Relaxed surfaces of ZrFN (P21/c)

Miller indices refer to the conventional cell with roughly a = 5.2 Å, b = 5.2 Å, c = 5.4 Å, beta = 101.0°. A slab's termination, or an adsorbate's site, needn't be the most stable one. Unless it was free, the lattice is the bulk crystal's, which may come from another functional.

A (100) slab (8 F, 8 N and 8 Zr atoms), relaxed in r2SCAN+rVV10:
24
Lattice="5.3133 0 0 0 5.3841 0 0 0 25.0396" pbc="T T F"
F 1.34 2.234 7.613
F 1.317 4.926 7.613
Zr 2.403 0.872 8.968
Zr 0.253 3.564 8.968
N 3.989 2.228 9.588
N 3.981 4.92 9.588
N 1.315 2.21 10.215
N 1.342 4.903 10.215
Zr 5.117 0.856 10.834
Zr 2.853 3.548 10.834
F 3.578 1.815 12.221
F 4.392 4.507 12.221
F 0.921 0.878 12.819
F 1.736 3.57 12.819
Zr 2.46 1.836 14.205
Zr 0.197 4.528 14.205
N 3.972 0.482 14.825
N 3.998 3.174 14.825
N 1.332 0.464 15.452
N 1.324 3.156 15.452
Zr 5.06 1.82 16.071
Zr 2.91 4.512 16.071
F 3.997 0.458 17.427
F 3.973 3.15 17.427

A (100) slab (12 F, 12 N and 12 Zr atoms), relaxed in r2SCAN+rVV10 with the first 16 atoms held:
36
Lattice="5.3133 0 0 0 5.3841 0 0 0 30.3209" pbc="T T F"
F 3.565 1.787 12.258
F 4.405 4.479 12.258
F 0.908 0.905 12.781
F 1.748 3.597 12.781
Zr 2.541 1.824 14.211
Zr 0.115 4.516 14.211
N 3.971 0.473 14.96
N 3.999 3.165 14.96
N 1.343 0.442 15.361
N 1.314 3.134 15.361
Zr 5.198 1.783 16.11
Zr 2.772 4.476 16.11
F 4.405 0.01 17.54
F 3.565 2.702 17.54
F 0.908 1.82 18.063
F 1.748 4.512 18.063
F 1.339 2.236 7.61
F 1.317 4.928 7.61
Zr 2.409 0.874 8.968
Zr 0.247 3.566 8.968
N 3.989 2.23 9.606
N 3.981 4.922 9.606
N 1.317 2.214 10.204
N 1.34 4.906 10.204
Zr 5.132 0.861 10.841
Zr 2.838 3.553 10.841
Zr 0.181 0.054 19.48
Zr 2.475 2.746 19.48
N 3.974 1.393 20.117
N 3.996 4.085 20.117
N 1.333 1.377 20.715
N 1.324 4.069 20.715
Zr 2.904 0.041 21.353
Zr 5.066 2.733 21.353
F 3.996 1.371 22.71
F 3.974 4.063 22.71
